Relaxed crystal structures

Sc8InSe4 (I4/m), relaxed in r2SCAN:
{"group": "I4/m", "cell": {"a": 12.534, "c": 3.748}, "sites": [["Sc", "8h", 0.0472, 0.351, 0], ["Sc", "8h", 0.3407, 0.3795, 0], ["In", "2a", 0, 0, 0], ["Se", "8h", 0.157, 0.693, 0]]}

Sc8GaS4 (I4/m), relaxed in r2SCAN:
{"group": "I4/m", "cell": {"a": 12.053, "c": 3.594}, "sites": [["Sc", "8h", 0.0491, 0.345, 0], ["Sc", "8h", 0.3402, 0.3781, 0], ["Ga", "2a", 0, 0, 0], ["S", "8h", 0.1553, 0.6932, 0]]}

Y8InS4 (I4/m), relaxed in r2SCAN:
{"group": "I4/m", "cell": {"a": 13.079, "c": 3.874}, "sites": [["Y", "8h", 0.0459, 0.3422, 0], ["Y", "8h", 0.3356, 0.3729, 0], ["In", "2a", 0, 0, 0], ["S", "8h", 0.1578, 0.691, 0]]}

Y8InSe4 (I4/m), relaxed in r2SCAN:
{"group": "I4/m", "cell": {"a": 13.397, "c": 3.985}, "sites": [["Y", "8h", 0.0473, 0.3434, 0], ["Y", "8h", 0.3426, 0.3808, 0], ["In", "2a", 0, 0, 0], ["Se", "8h", 0.1589, 0.6956, 0]]}

CdSc8S4 (I4/m), relaxed in r2SCAN:
{"group": "I4/m", "cell": {"a": 12.193, "c": 3.615}, "sites": [["Sc", "8h", 0.0461, 0.3455, 0], ["Sc", "8h", 0.3338, 0.37, 0], ["Cd", "2a", 0, 0, 0], ["S", "8h", 0.1555, 0.6885, 0]]}
